Relaxed structures from a DFT study of Ti on Zr's site in ZrO2 (P21/c)

They can include metastable forms and reference structures, such as a clean host or a free molecule. Learned potentials proposed many of the starting structures, and made any amorphous part.

A periodic cell (O96TiZr47), relaxed in HSE06:
144
Lattice="-4.2653 -10.3944 -5.2491 4.2653 -10.3944 5.2491 -11.1837 5.1972 5.2491" pbc="T T T"
Zr -3.394 -10.16 -3.73
O -4.947 -9.094 -2.766
O -4.473 -11.729 -2.501
O -4.44 -6.622 -2.435
O -2.609 -14.686 -1.837
O -7.753 -9.491 -1.837
O -2.658 -9.406 -1.797
O -2.607 -4.309 -1.825
Zr -6.027 -10.581 -1.53
Zr -6.005 -5.458 -1.505
Zr -3.812 -13.209 -1.099
Ti -3.703 -8.061 -1.075
Zr -8.957 -8.018 -1.091
O -2.099 -17.292 -0.78
O -7.247 -12.086 -0.788
O -2.115 -12.07 -0.778
O -12.415 -6.883 -0.768
O -7.262 -6.89 -0.779
O -2.187 -6.936 -0.816
O -5.305 -9.079 -0.176
O -0.228 -19.521 -0.129
O -5.37 -14.322 -0.119
O -0.235 -14.326 -0.12
O -10.534 -9.122 -0.114
O -0.239 -9.126 -0.126
O -10.524 -3.933 -0.123
O -5.377 -3.926 -0.12
O -0.23 -3.936 -0.124
O -4.927 -11.64 0.119
O -10.079 -6.462 0.134
O -4.919 -6.447 0.14
O -3.066 -8.666 0.718
O -3.044 -13.886 0.791
O -8.178 -8.71 0.778
O -13.346 -3.5 0.788
O -8.196 -3.494 0.79
O -3.048 -3.494 0.79
Zr -1.326 -17.987 1.131
Zr -6.49 -12.77 1.095
Zr -1.341 -12.777 1.104
Zr -11.657 -7.562 1.112
Zr -6.464 -7.571 1.079
Zr -1.361 -7.576 1.096
Zr -11.638 -2.384 1.095
Zr -6.489 -2.377 1.1
Zr -1.348 -2.376 1.102
Zr -4.229 -15.374 1.543
Zr 0.9 -15.389 1.537
Zr -9.399 -10.166 1.526
Zr -4.249 -10.162 1.498
Zr 0.896 -10.17 1.526
Zr -9.392 -4.979 1.526
Zr -4.254 -4.979 1.522
Zr 0.889 -4.978 1.528
Zr -4.247 0.222 1.528
O -2.509 -16.49 1.849
O -7.7 -11.3 1.842
O -2.54 -11.275 1.824
O -7.692 -6.102 1.841
O -2.541 -6.094 1.836
O -7.698 -0.9 1.843
O -2.541 -0.893 1.835
O -12.865 -6.07 1.873
O -5.81 -14.261 2.503
O -0.661 -14.277 2.507
O -10.97 -9.053 2.505
O -5.814 -9.067 2.479
O -0.677 -9.053 2.494
O -10.976 -3.865 2.505
O -5.821 -3.862 2.504
O -0.674 -3.861 2.504
O -5.822 1.334 2.506
O -5.357 -11.728 2.739
O -0.222 -11.734 2.746
O -0.213 -6.526 2.75
O -10.515 -1.338 2.749
O -5.366 -1.332 2.748
O -5.363 -16.926 2.753
O -10.523 -11.726 2.753
O -10.529 -6.523 2.76
O -5.362 -6.533 2.754
O -8.638 -14.689 3.409
O -3.471 -14.701 3.42
O -8.637 -9.493 3.412
O -3.473 -9.466 3.376
O 1.652 -9.499 3.414
O -8.642 -4.299 3.414
O -3.487 -4.299 3.417
O -8.64 0.908 3.411
Zr -6.934 -15.811 3.726
Zr -12.092 -10.617 3.732
Zr -6.929 -10.619 3.718
Zr -1.786 -10.607 3.719
Zr -12.085 -5.411 3.736
Zr -6.932 -5.419 3.725
Zr -1.783 -5.412 3.73
Zr -12.102 -0.229 3.719
Zr -6.934 -0.215 3.726
Zr -9.841 -13.211 4.15
Zr -4.679 -13.222 4.143
Zr -4.689 -8.014 4.147
Zr -9.843 -2.82 4.146
Zr 0.453 -13.213 4.155
Zr -9.845 -8.021 4.153
Zr 0.463 -8.007 4.157
Zr -4.682 -2.813 4.151
Zr -9.848 2.377 4.153
O -8.137 -12.093 4.463
O -2.989 -12.082 4.46
O 2.162 -12.099 4.458
O -8.143 -6.897 4.468
O -2.987 -6.891 4.469
O -8.148 -1.691 4.468
O -6.261 -9.128 5.12
O -1.112 -9.127 5.125
O -6.263 -3.929 5.128
O -10.956 -11.661 5.39
O -5.805 -11.658 5.369
O -0.654 -11.657 5.371
O -10.962 -6.456 5.37
O -5.81 -6.462 5.374
O -0.651 -6.459 5.381
O -11.008 -1.267 5.36
O -5.811 -1.26 5.374
O -10.963 3.942 5.373
O -9.09 -8.702 6.043
O -3.927 -8.704 6.027
O 1.216 -8.689 6.043
O -9.091 -3.491 6.038
O -3.928 -3.499 6.037
O -9.091 1.709 6.046
Zr -7.382 -7.58 6.348
Zr -7.378 -2.375 6.349
Zr -2.224 -7.575 6.351
Zr -5.136 -10.177 6.774
Zr -5.136 -4.976 6.773
O -8.569 -11.29 7.086
O -8.584 -6.095 7.084
O -3.435 -6.104 7.095
O -8.59 -0.897 7.087
O -6.706 -3.864 7.749
O -6.716 -9.072 7.754
O -6.255 -6.537 7.996
Zr -7.823 -5.418 8.97

A periodic cell (O96TiZr47, charge -1, net moment 1 μB), relaxed in HSE06:
144
Lattice="-4.2653 -10.3944 -5.2491 4.2653 -10.3944 5.2491 -11.1837 5.1972 5.2491" pbc="T T T"
Zr -3.369 -10.174 -3.723
O -4.937 -9.059 -2.75
O -4.479 -11.724 -2.498
O -4.481 -6.531 -2.504
O -2.61 -14.691 -1.828
O -7.758 -9.496 -1.841
O -2.605 -9.495 -1.839
O -2.614 -4.292 -1.837
Zr -6.053 -10.608 -1.525
Zr -6.046 -5.417 -1.524
Zr -3.808 -13.204 -1.09
Zr -8.954 -8.021 -1.102
Zr -3.809 -8.015 -1.099
O -2.114 -17.301 -0.791
O -7.251 -12.092 -0.787
O -2.106 -12.085 -0.777
O -12.399 -6.894 -0.787
O -7.248 -6.904 -0.79
O -2.103 -6.897 -0.791
O -0.225 -19.526 -0.124
O -5.378 -14.326 -0.122
O -0.23 -14.331 -0.117
O -10.53 -9.128 -0.118
O -5.378 -9.126 -0.123
O -0.233 -9.132 -0.123
O -10.521 -3.926 -0.121
O -5.38 -3.937 -0.124
O -0.227 -3.934 -0.121
O -4.919 -11.658 0.13
O -10.068 -6.458 0.121
O -4.92 -6.461 0.121
O -3.055 -13.877 0.803
O -8.199 -8.695 0.791
O -3.048 -8.687 0.783
O -13.346 -3.497 0.789
O -8.192 -3.489 0.791
O -3.047 -3.495 0.788
Zr -1.355 -17.973 1.088
Zr -6.486 -12.769 1.102
Zr -1.339 -12.754 1.123
Zr -11.639 -7.573 1.098
Zr -6.486 -7.581 1.099
Zr -1.34 -7.58 1.11
Zr -11.637 -2.379 1.098
Zr -6.483 -2.351 1.074
Zr -1.351 -2.377 1.098
Zr -4.252 -15.371 1.525
Zr 0.896 -15.366 1.531
Zr -9.404 -10.175 1.53
Zr 0.873 -10.185 1.547
Zr -9.394 -4.97 1.521
Zr -4.25 -4.969 1.522
Zr 0.895 -4.977 1.53
Zr -4.271 0.21 1.499
Zr -4.221 -10.171 1.558
O -2.545 -16.489 1.833
O -7.7 -11.296 1.839
O -12.846 -6.097 1.839
O -7.69 -6.092 1.83
O -2.545 -6.093 1.838
O -7.702 -0.893 1.85
O -2.541 -0.894 1.833
O -2.514 -11.269 1.86
O -5.815 -14.255 2.499
O -0.681 -14.258 2.506
O -10.973 -9.059 2.505
O -5.83 -9.064 2.5
O -0.67 -9.051 2.497
O -10.969 -3.863 2.503
O -5.816 -3.859 2.501
O -0.67 -3.858 2.504
O -5.826 1.331 2.511
O -5.358 -16.93 2.745
O -5.366 -11.726 2.749
O -0.191 -11.729 2.723
O -10.514 -6.531 2.742
O -5.362 -6.536 2.743
O -5.366 -1.328 2.748
O -10.519 -11.73 2.75
O -0.217 -6.529 2.751
O -10.52 -1.334 2.75
O -8.634 -14.691 3.415
O -3.49 -14.702 3.417
O -8.643 -9.5 3.415
O -3.488 -9.488 3.415
O 1.668 -9.497 3.411
O -8.639 -4.3 3.413
O -3.488 -4.294 3.412
O -8.644 0.898 3.422
Zr -6.923 -15.805 3.72
Zr -12.096 -10.624 3.733
Zr -6.932 -10.612 3.725
Ti -1.806 -10.625 3.676
Zr -12.083 -5.418 3.724
Zr -6.927 -5.418 3.72
Zr -1.784 -5.418 3.725
Zr -12.097 -0.214 3.724
Zr -6.936 -0.22 3.726
Zr 0.428 -13.176 4.144
Zr 0.416 -8.057 4.149
Zr -4.671 -8.039 4.141
Zr -4.695 -2.817 4.146
Zr -9.842 -13.213 4.15
Zr -4.651 -13.188 4.157
Zr -9.848 -8.017 4.153
Zr -9.844 -2.822 4.157
Zr -9.842 2.382 4.153
O -8.138 -12.093 4.463
O -2.971 -12.078 4.469
O 2.171 -12.1 4.455
O -8.136 -6.901 4.453
O -2.987 -6.887 4.466
O -8.141 -1.701 4.466
O -6.265 -9.131 5.126
O -1.133 -9.142 5.137
O -6.263 -3.928 5.124
O -10.96 -11.662 5.372
O -5.809 -11.654 5.376
O -0.63 -11.678 5.378
O -10.954 -6.462 5.361
O -5.812 -6.452 5.372
O -0.655 -6.462 5.371
O -10.958 -1.264 5.377
O -5.81 -1.263 5.373
O -10.953 3.933 5.373
O -9.082 -8.691 6.036
O 1.216 -8.707 6.031
O -9.087 -3.496 6.04
O -3.93 -3.494 6.034
O -9.083 1.704 6.043
O -3.945 -8.68 6.051
Zr -7.374 -7.57 6.343
Zr -2.217 -7.594 6.339
Zr -7.385 -2.385 6.35
Zr -5.136 -10.171 6.777
Zr -5.125 -4.981 6.772
O -8.581 -11.289 7.082
O -8.572 -6.091 7.081
O -3.42 -6.09 7.086
O -8.579 -0.893 7.086
O -6.698 -3.864 7.75
O -6.706 -9.056 7.752
O -6.241 -6.531 7.997
Zr -7.82 -5.419 8.967

A periodic cell (O96TiZr47, charge -2, net moment 2 μB), relaxed in HSE06:
144
Lattice="-4.2653 -10.3944 -5.2491 4.2653 -10.3944 5.2491 -11.1837 5.1972 5.2491" pbc="T T T"
Zr -3.367 -10.176 -3.722
O -4.93 -9.061 -2.745
O -4.471 -11.721 -2.498
O -4.476 -6.535 -2.501
O -2.608 -14.696 -1.832
O -7.754 -9.496 -1.841
O -2.604 -9.502 -1.834
O -2.618 -4.294 -1.84
Zr -6.048 -10.612 -1.522
Zr -6.047 -5.421 -1.523
Zr -3.807 -13.206 -1.091
Zr -8.955 -8.025 -1.098
Zr -3.806 -8.02 -1.093
O -2.108 -17.298 -0.789
O -7.259 -12.086 -0.786
O -2.095 -12.106 -0.804
O -12.394 -6.901 -0.792
O -7.245 -6.917 -0.789
O -2.1 -6.897 -0.794
O -0.216 -19.53 -0.125
O -5.387 -14.319 -0.126
O -0.223 -14.338 -0.119
O -10.534 -9.131 -0.109
O -5.371 -9.13 -0.12
O -0.233 -9.133 -0.126
O -10.537 -3.938 -0.112
O -5.383 -3.945 -0.123
O -0.224 -3.937 -0.121
O -4.925 -11.665 0.123
O -10.064 -6.465 0.116
O -4.917 -6.465 0.122
O -3.05 -13.9 0.789
O -8.203 -8.7 0.794
O -3.037 -8.687 0.783
O -13.349 -3.49 0.797
O -8.205 -3.507 0.814
O -3.035 -3.509 0.782
Zr -1.347 -17.976 1.091
Zr -6.485 -12.771 1.1
Zr -1.339 -12.748 1.124
Zr -11.638 -7.577 1.096
Zr -6.482 -7.588 1.102
Zr -1.332 -7.575 1.115
Zr -11.635 -2.38 1.1
Zr -1.354 -2.376 1.093
Zr -6.498 -2.339 1.052
Zr -4.249 -15.371 1.524
Zr 0.893 -15.361 1.535
Zr -9.406 -10.179 1.535
Zr 0.87 -10.187 1.548
Zr -9.399 -4.979 1.523
Zr -4.251 -4.964 1.519
Zr 0.893 -4.978 1.533
Zr -4.271 0.212 1.502
Zr -4.199 -10.182 1.574
O -2.545 -16.503 1.836
O -7.707 -11.301 1.841
O -2.539 -11.314 1.806
O -12.838 -6.088 1.827
O -7.69 -6.1 1.83
O -2.545 -6.093 1.841
O -2.534 -0.899 1.84
O -7.711 -0.89 1.854
O -5.821 -14.264 2.492
O -0.698 -14.271 2.508
O -10.975 -9.059 2.507
O -5.857 -9.067 2.499
O -0.63 -9.007 2.49
O -10.97 -3.865 2.506
O -5.818 -3.86 2.499
O -0.668 -3.851 2.504
O -5.834 1.325 2.532
O -5.359 -16.942 2.744
O -0.09 -11.756 2.663
O -5.375 -11.734 2.747
O -10.512 -6.538 2.733
O -5.359 -6.538 2.742
O -10.52 -11.729 2.753
O -0.213 -6.506 2.758
O -10.523 -1.335 2.752
O -5.373 -1.322 2.754
O -8.635 -14.694 3.422
O -3.505 -14.735 3.423
O -8.65 -9.51 3.421
O -3.519 -9.479 3.409
O 1.687 -9.494 3.407
O -8.646 -4.315 3.422
O -3.489 -4.288 3.41
O -8.651 0.894 3.428
Zr -6.921 -15.806 3.717
Zr -12.095 -10.624 3.735
Zr -6.927 -10.612 3.722
Ti -1.729 -10.618 3.691
Zr -12.079 -5.422 3.722
Zr -6.925 -5.419 3.716
Zr -1.784 -5.416 3.729
Zr -12.102 -0.212 3.722
Zr -6.937 -0.22 3.728
Zr 0.412 -13.162 4.138
Zr -4.669 -8.045 4.137
Zr -4.7 -2.814 4.14
Zr -9.839 -13.212 4.152
Zr -4.646 -13.193 4.167
Zr 0.423 -8.059 4.156
Zr -9.848 -8.017 4.153
Zr -9.844 -2.825 4.158
Zr -9.843 2.382 4.154
O 2.183 -12.103 4.449
O -8.129 -6.912 4.444
O -8.136 -12.098 4.462
O -2.998 -12.149 4.48
O -2.983 -6.886 4.469
O -8.14 -1.705 4.461
O -6.266 -9.132 5.129
O -6.265 -3.923 5.119
O -1.099 -9.077 5.201
O -10.951 -6.458 5.334
O -10.954 -11.664 5.374
O -5.814 -11.654 5.379
O -0.577 -11.707 5.407
O -5.816 -6.442 5.373
O -0.649 -6.444 5.371
O -10.955 -1.265 5.378
O -5.812 -1.263 5.376
O -10.946 3.93 5.375
O -9.084 -8.683 6.039
O 1.256 -8.731 6.026
O -9.082 -3.49 6.034
O -3.935 -3.491 6.033
O -9.084 1.709 6.047
O -3.95 -8.671 6.062
Zr -7.371 -7.566 6.342
Zr -2.207 -7.598 6.341
Zr -7.387 -2.388 6.348
Zr -5.136 -10.168 6.776
Zr -5.123 -4.98 6.772
O -8.579 -11.284 7.078
O -8.542 -6.068 7.062
O -3.42 -6.08 7.085
O -8.576 -0.89 7.083
O -6.69 -3.859 7.749
O -6.709 -9.054 7.753
O -6.231 -6.533 7.999
Zr -7.818 -5.419 8.964

A periodic cell (O96TiZr47), relaxed in DD-r2SCAN (20.6% exact exchange):
144
Lattice="-4.2734 -10.3983 -5.2344 4.2734 -10.3983 5.2344 -11.1317 5.1992 5.2344" pbc="T T T"
Zr -3.398 -10.166 -3.717
O -4.947 -9.091 -2.749
O -4.462 -11.735 -2.5
O -4.425 -6.627 -2.438
O -2.623 -14.715 -1.814
O -7.754 -9.519 -1.814
O -2.671 -9.426 -1.775
O -2.623 -4.334 -1.802
Zr -6.015 -10.582 -1.525
Zr -5.991 -5.455 -1.504
Zr -3.806 -13.21 -1.098
Ti -3.704 -8.052 -1.071
Zr -8.937 -8.017 -1.089
O -2.077 -17.323 -0.8
O -7.211 -12.116 -0.807
O -2.096 -12.097 -0.796
O -2.171 -6.958 -0.832
O -12.366 -6.908 -0.786
O -7.226 -6.916 -0.798
O -5.299 -9.087 -0.169
O -0.234 -19.531 -0.123
O -5.361 -14.331 -0.114
O -0.241 -14.334 -0.115
O -10.511 -9.128 -0.109
O -0.245 -9.132 -0.121
O -10.5 -3.938 -0.118
O -5.368 -3.936 -0.114
O -0.236 -3.941 -0.118
O -4.904 -11.645 0.112
O -10.041 -6.465 0.126
O -4.885 -6.459 0.124
O -3.071 -8.648 0.734
O -3.048 -13.869 0.807
O -8.166 -8.692 0.793
O -13.318 -3.482 0.8
O -8.185 -3.475 0.805
O -3.052 -3.473 0.806
Zr -1.315 -18 1.125
Zr -6.465 -12.782 1.091
Zr -1.33 -12.788 1.1
Zr -11.618 -7.571 1.108
Zr -6.436 -7.582 1.073
Zr -1.351 -7.586 1.091
Zr -11.598 -2.391 1.09
Zr -6.464 -2.385 1.097
Zr -1.336 -2.382 1.098
Zr -4.21 -15.386 1.537
Zr 0.903 -15.401 1.531
Zr -9.366 -10.176 1.521
Zr -4.229 -10.173 1.492
Zr 0.899 -10.181 1.521
Zr -9.36 -4.988 1.521
Zr -4.234 -4.99 1.515
Zr 0.892 -4.986 1.522
Zr -4.229 0.216 1.522
O -2.475 -16.473 1.822
O -7.653 -11.283 1.816
O -2.507 -11.258 1.798
O -12.807 -6.053 1.849
O -7.645 -6.084 1.814
O -2.508 -6.074 1.81
O -7.652 -0.88 1.818
O -2.509 -0.871 1.808
O -5.789 -14.266 2.5
O -0.655 -14.281 2.505
O -10.936 -9.055 2.503
O -5.794 -9.07 2.478
O -0.672 -9.056 2.492
O -10.94 -3.865 2.502
O -5.799 -3.864 2.501
O -0.668 -3.861 2.502
O -5.802 1.336 2.504
O -5.328 -16.935 2.738
O -10.473 -11.733 2.737
O -5.322 -11.735 2.724
O -0.202 -11.741 2.731
O -10.482 -6.527 2.744
O -5.326 -6.539 2.735
O -0.193 -6.532 2.734
O -10.466 -1.341 2.734
O -5.331 -1.335 2.733
O -8.615 -14.717 3.415
O -3.462 -14.729 3.427
O -8.614 -9.52 3.42
O -3.465 -9.493 3.385
O 1.645 -9.527 3.423
O -8.618 -4.324 3.422
O -3.48 -4.326 3.424
O -8.617 0.886 3.42
Zr -6.898 -15.813 3.714
Zr -12.04 -10.616 3.72
Zr -6.892 -10.618 3.706
Zr -1.763 -10.607 3.708
Zr -12.038 -5.407 3.724
Zr -6.895 -5.418 3.712
Zr -1.761 -5.41 3.718
Zr -12.051 -0.225 3.707
Zr -6.898 -0.212 3.715
Zr -9.797 -13.212 4.136
Zr -4.65 -13.223 4.13
Zr 0.468 -13.214 4.142
Zr -9.802 -8.018 4.14
Zr -4.66 -8.014 4.134
Zr 0.478 -8.006 4.144
Zr -9.799 -2.817 4.134
Zr -4.653 -2.811 4.137
Zr -9.805 2.383 4.141
O -8.079 -12.12 4.43
O -2.945 -12.111 4.427
O 2.192 -12.128 4.424
O -8.086 -6.923 4.435
O -2.943 -6.918 4.435
O -8.09 -1.715 4.434
O -6.229 -9.134 5.111
O -1.094 -9.134 5.116
O -6.232 -3.934 5.118
O -5.759 -11.662 5.346
O -0.623 -11.662 5.349
O -10.902 -6.457 5.348
O -5.763 -6.464 5.349
O -10.948 -1.269 5.337
O -10.895 -11.664 5.367
O -0.62 -6.461 5.358
O -5.765 -1.26 5.351
O -10.903 3.945 5.351
O -9.056 -8.684 6.044
O -3.907 -8.687 6.028
O 1.221 -8.669 6.045
O -9.057 -3.471 6.039
O -3.909 -3.48 6.037
O -9.058 1.73 6.047
Zr -7.334 -7.589 6.329
Zr -2.19 -7.585 6.332
Zr -7.33 -2.382 6.33
Zr -5.096 -10.187 6.754
Zr -5.095 -4.984 6.752
O -8.5 -11.274 7.046
O -8.515 -6.076 7.044
O -8.52 -0.876 7.046
O -3.38 -6.086 7.054
O -6.673 -9.074 7.738
O -6.664 -3.864 7.733
O -6.197 -6.543 7.965
Zr -7.763 -5.416 8.944

A periodic cell (O96TiZr47, charge -1, net moment 1 μB), relaxed in DD-r2SCAN (20.6% exact exchange):
144
Lattice="-4.2734 -10.3983 -5.2344 4.2734 -10.3983 5.2344 -11.1317 5.1992 5.2344" pbc="T T T"
Zr -3.375 -10.184 -3.712
O -4.941 -9.061 -2.735
O -4.468 -11.732 -2.497
O -4.471 -6.537 -2.503
O -2.626 -14.721 -1.802
O -7.761 -9.526 -1.814
O -2.622 -9.523 -1.813
O -2.63 -4.319 -1.811
Zr -6.041 -10.608 -1.52
Zr -6.033 -5.414 -1.519
Zr -3.803 -13.205 -1.086
Zr -8.934 -8.019 -1.099
Zr -3.804 -8.014 -1.096
O -2.094 -17.331 -0.809
O -7.216 -12.122 -0.806
O -2.086 -12.114 -0.793
O -12.349 -6.921 -0.805
O -7.213 -6.932 -0.809
O -2.082 -6.925 -0.809
O -0.233 -19.537 -0.117
O -5.37 -14.335 -0.115
O -0.238 -14.338 -0.11
O -10.508 -9.135 -0.111
O -5.37 -9.133 -0.115
O -0.24 -9.138 -0.116
O -10.499 -3.931 -0.114
O -5.372 -3.941 -0.117
O -0.234 -3.938 -0.114
O -4.896 -11.66 0.124
O -10.031 -6.459 0.114
O -4.898 -6.462 0.114
O -3.061 -13.858 0.823
O -8.19 -8.675 0.81
O -3.053 -8.668 0.801
O -13.322 -3.476 0.807
O -8.183 -3.468 0.809
O -3.053 -3.473 0.808
Zr -1.345 -17.985 1.086
Zr -6.462 -12.78 1.099
Zr -1.329 -12.765 1.121
Zr -11.6 -7.582 1.095
Zr -6.462 -7.59 1.096
Zr -1.33 -7.59 1.108
Zr -11.599 -2.386 1.095
Zr -6.46 -2.357 1.07
Zr -1.341 -2.384 1.096
Zr -4.235 -15.383 1.521
Zr 0.898 -15.378 1.526
Zr -9.373 -10.185 1.526
Zr 0.875 -10.194 1.543
Zr -9.363 -4.978 1.517
Zr -4.234 -4.978 1.518
Zr 0.897 -4.985 1.526
Zr -4.254 0.204 1.495
Zr -4.203 -10.181 1.555
O -2.513 -16.471 1.808
O -7.654 -11.277 1.814
O -2.48 -11.249 1.838
O -12.785 -6.076 1.814
O -7.644 -6.071 1.805
O -2.513 -6.072 1.812
O -7.657 -0.872 1.827
O -2.509 -0.87 1.807
O -5.796 -14.26 2.499
O -0.676 -14.263 2.506
O -10.94 -9.061 2.505
O -5.811 -9.067 2.5
O -0.666 -9.056 2.498
O -10.936 -3.864 2.503
O -5.797 -3.859 2.5
O -0.666 -3.859 2.504
O -5.807 1.332 2.509
O -5.325 -16.94 2.731
O -10.471 -11.737 2.736
O -5.334 -11.734 2.735
O -0.17 -11.738 2.71
O -10.465 -6.536 2.728
O -5.328 -6.542 2.729
O -0.198 -6.535 2.737
O -10.471 -1.338 2.737
O -5.333 -1.331 2.734
O -8.614 -14.722 3.426
O -3.485 -14.733 3.429
O -8.623 -9.528 3.426
O -3.483 -9.516 3.425
O 1.661 -9.524 3.423
O -8.618 -4.326 3.423
O -3.483 -4.321 3.424
O -8.624 0.874 3.433
Zr -6.887 -15.806 3.71
Zr -12.046 -10.623 3.723
Zr -6.897 -10.612 3.715
Ti -1.779 -10.622 3.665
Zr -12.032 -5.415 3.714
Zr -6.891 -5.416 3.709
Zr -1.763 -5.416 3.715
Zr -12.046 -0.21 3.714
Zr -6.901 -0.216 3.716
Zr -9.799 -13.214 4.139
Zr -4.623 -13.188 4.145
Zr 0.443 -13.177 4.132
Zr 0.431 -8.054 4.137
Zr -9.805 -8.015 4.141
Zr -4.643 -8.039 4.129
Zr -9.801 -2.818 4.145
Zr -4.667 -2.813 4.134
Zr -9.799 2.387 4.142
O -8.081 -12.123 4.43
O -2.933 -12.103 4.438
O 2.2 -12.129 4.423
O -8.078 -6.928 4.42
O -2.944 -6.915 4.433
O -8.083 -1.726 4.434
O -1.116 -9.152 5.125
O -6.235 -9.137 5.119
O -6.232 -3.932 5.116
O -10.895 -6.463 5.34
O -10.901 -11.665 5.351
O -5.765 -11.658 5.355
O -0.603 -11.678 5.354
O -5.766 -6.453 5.35
O -0.625 -6.464 5.35
O -10.898 -1.263 5.356
O -5.765 -1.263 5.352
O -10.894 3.936 5.352
O -9.05 -8.671 6.039
O 1.217 -8.685 6.036
O -9.055 -3.475 6.044
O -3.913 -3.473 6.038
O -9.051 1.728 6.047
O -3.928 -8.662 6.054
Zr -7.327 -7.579 6.326
Zr -2.186 -7.603 6.321
Zr -7.337 -2.392 6.333
Zr -5.097 -10.182 6.758
Zr -5.086 -4.989 6.753
O -8.512 -11.27 7.042
O -8.503 -6.07 7.041
O -3.366 -6.07 7.046
O -8.511 -0.87 7.047
O -6.665 -9.058 7.737
O -6.656 -3.864 7.735
O -6.185 -6.537 7.968
Zr -7.761 -5.417 8.943

A periodic cell (O96TiZr47, charge -2, net moment 2 μB), relaxed in DD-r2SCAN (20.6% exact exchange):
144
Lattice="-4.2734 -10.3983 -5.2344 4.2734 -10.3983 5.2344 -11.1317 5.1992 5.2344" pbc="T T T"
Zr -3.373 -10.184 -3.712
O -4.934 -9.061 -2.731
O -4.461 -11.727 -2.498
O -4.465 -6.538 -2.501
O -2.625 -14.725 -1.807
O -7.757 -9.524 -1.815
O -2.621 -9.53 -1.808
O -2.632 -4.319 -1.814
Zr -6.035 -10.611 -1.517
Zr -6.035 -5.417 -1.518
Zr -3.802 -13.206 -1.088
Zr -8.936 -8.023 -1.095
Zr -3.8 -8.017 -1.09
O -2.087 -17.326 -0.806
O -7.225 -12.115 -0.805
O -2.072 -12.137 -0.825
O -12.345 -6.928 -0.811
O -7.21 -6.944 -0.809
O -2.079 -6.923 -0.814
O -0.223 -19.539 -0.118
O -5.379 -14.326 -0.118
O -0.23 -14.344 -0.112
O -10.512 -9.137 -0.103
O -5.364 -9.136 -0.113
O -0.241 -9.137 -0.12
O -10.515 -3.941 -0.107
O -5.373 -3.949 -0.116
O -0.231 -3.94 -0.114
O -4.904 -11.667 0.116
O -10.028 -6.465 0.109
O -4.896 -6.465 0.115
O -3.055 -13.882 0.807
O -8.195 -8.678 0.812
O -3.043 -8.664 0.8
O -13.325 -3.466 0.816
O -8.199 -3.482 0.834
O -3.038 -3.487 0.801
Zr -6.474 -2.345 1.049
Zr -1.336 -17.986 1.089
Zr -6.462 -12.78 1.098
Zr -1.329 -12.758 1.12
Zr -11.6 -7.584 1.093
Zr -6.459 -7.596 1.099
Zr -1.323 -7.583 1.112
Zr -11.597 -2.385 1.096
Zr -1.344 -2.382 1.091
Zr -4.233 -15.382 1.52
Zr 0.896 -15.372 1.53
Zr -9.375 -10.187 1.53
Zr 0.871 -10.195 1.545
Zr -9.368 -4.985 1.518
Zr -4.236 -4.972 1.515
Zr 0.895 -4.984 1.529
Zr -4.253 0.208 1.497
Zr -4.182 -10.19 1.569
O -2.513 -16.483 1.811
O -7.662 -11.281 1.815
O -2.508 -11.294 1.774
O -12.776 -6.064 1.8
O -7.644 -6.077 1.804
O -2.514 -6.072 1.816
O -7.666 -0.867 1.83
O -2.503 -0.875 1.814
O -5.802 -14.267 2.491
O -0.692 -14.274 2.508
O -10.942 -9.06 2.506
O -5.842 -9.066 2.498
O -0.622 -9.006 2.487
O -10.937 -3.864 2.505
O -5.8 -3.858 2.497
O -0.665 -3.849 2.504
O -5.815 1.328 2.53
O -5.327 -16.95 2.729
O -0.077 -11.767 2.654
O -10.472 -11.736 2.739
O -5.344 -11.739 2.733
O -10.465 -6.542 2.72
O -5.326 -6.541 2.727
O -0.194 -6.509 2.744
O -10.474 -1.337 2.738
O -5.34 -1.324 2.741
O -3.501 -14.765 3.436
O -8.616 -14.725 3.433
O -8.631 -9.537 3.432
O -3.519 -9.503 3.417
O 1.679 -9.52 3.419
O -8.626 -4.34 3.433
O -3.484 -4.313 3.421
O -8.631 0.87 3.44
Zr -6.886 -15.806 3.707
Zr -12.044 -10.621 3.724
Zr -6.892 -10.61 3.712
Ti -1.71 -10.613 3.681
Zr -12.029 -5.418 3.713
Zr -6.89 -5.414 3.706
Zr -1.764 -5.413 3.719
Zr -12.05 -0.207 3.712
Zr -6.902 -0.215 3.718
Zr -9.796 -13.211 4.14
Zr 0.43 -13.165 4.126
Zr 0.437 -8.053 4.144
Zr -9.805 -8.014 4.141
Zr -4.643 -8.042 4.126
Zr -9.802 -2.821 4.146
Zr -4.673 -2.809 4.129
Zr -9.8 2.388 4.142
Zr -4.62 -13.192 4.154
O -2.956 -12.178 4.447
O -8.078 -12.127 4.428
O 2.211 -12.131 4.417
O -8.072 -6.937 4.411
O -2.941 -6.911 4.437
O -8.082 -1.73 4.429
O -6.237 -9.137 5.121
O -6.235 -3.927 5.111
O -1.078 -9.081 5.19
O -10.892 -6.457 5.315
O -10.894 -11.665 5.353
O -5.77 -11.656 5.357
O -0.551 -11.707 5.386
O -5.772 -6.442 5.351
O -0.619 -6.444 5.35
O -10.895 -1.263 5.356
O -5.768 -1.261 5.355
O -10.887 3.935 5.354
O -9.052 -8.662 6.043
O 1.26 -8.708 6.032
O -9.05 -3.468 6.038
O -3.918 -3.468 6.037
O -3.933 -8.651 6.066
O -9.053 1.735 6.051
Zr -7.325 -7.573 6.324
Zr -2.176 -7.606 6.323
Zr -7.34 -2.393 6.331
Zr -5.097 -10.177 6.757
Zr -5.084 -4.987 6.752
O -8.509 -11.263 7.037
O -3.365 -6.057 7.044
O -8.476 -6.048 7.024
O -8.507 -0.866 7.042
O -6.667 -9.055 7.738
O -6.649 -3.859 7.734
O -6.176 -6.537 7.97
Zr -7.759 -5.415 8.939
